Relaxed structures from a DFT study of a 5-layer stack of WSe2 in AbA CaC AcA CaC AbA stacking; sites lettered from the bottom, anions in capitals

They can include metastable forms, forms that only their symmetry keeps from distorting, and reference structures, such as a clean host or a free molecule. Many lattices were held, and may come from another functional.

A free-standing sheet (10 Se and 5 W atoms), relaxed in r2SCAN+rVV10:
15
Lattice="2.8606 -1.6516 0 2.8606 1.6516 0 0 0 44" pbc="T T F"
Se 0 0 7.123
W 1.907 0 8.791
Se 0 0 10.458
Se 3.814 0 13.737
W 0 0 15.405
Se 3.814 0 17.073
Se 0 0 20.332
W 3.814 0 22
Se 0 0 23.668
Se 3.814 0 26.927
W 0 0 28.595
Se 3.814 0 30.263
Se 0 0 33.542
W 1.907 0 35.209
Se 0 0 36.877

A free-standing sheet (10 Se and 5 W atoms), relaxed in rev-vdW-DF2:
15
Lattice="2.857 -1.6495 0 2.857 1.6495 0 0 0 44" pbc="T T F"
Se 0 0 7.195
W 1.905 0 8.882
Se 0 0 10.569
Se 3.809 0 13.756
W 0 0 15.444
Se 3.809 0 17.133
Se 0 0 20.311
W 3.809 0 22
Se 0 0 23.689
Se 3.809 0 26.867
W 0 0 28.556
Se 3.809 0 30.244
Se 0 0 33.431
W 1.905 0 35.118
Se 0 0 36.805

A free-standing sheet (10 Se and 5 W atoms), relaxed in optB86b-vdW:
15
Lattice="2.855 -1.6483 0 2.855 1.6483 0 0 0 44" pbc="T T F"
Se 0 0 7.169
W 1.903 0 8.856
Se 0 0 10.544
Se 3.807 0 13.743
W 0 0 15.432
Se 3.807 0 17.121
Se 0 0 20.311
W 3.807 0 22
Se 0 0 23.689
Se 3.807 0 26.879
W 0 0 28.568
Se 3.807 0 30.257
Se 0 0 33.456
W 1.903 0 35.144
Se 0 0 36.831

A free-standing sheet (10 Se and 5 W atoms), relaxed in LDA:
15
Lattice="2.8167 -1.6262 0 2.8167 1.6262 0 0 0 44" pbc="T T F"
Se 0 0 7.479
W 1.878 0 9.15
Se 0 0 10.822
Se 3.756 0 13.906
W 0 0 15.579
Se 3.756 0 17.252
Se 0 0 20.327
W 3.756 0 22
Se 0 0 23.673
Se 3.756 0 26.748
W 0 0 28.421
Se 3.756 0 30.094
Se 0 0 33.178
W 1.878 0 34.85
Se 0 0 36.521
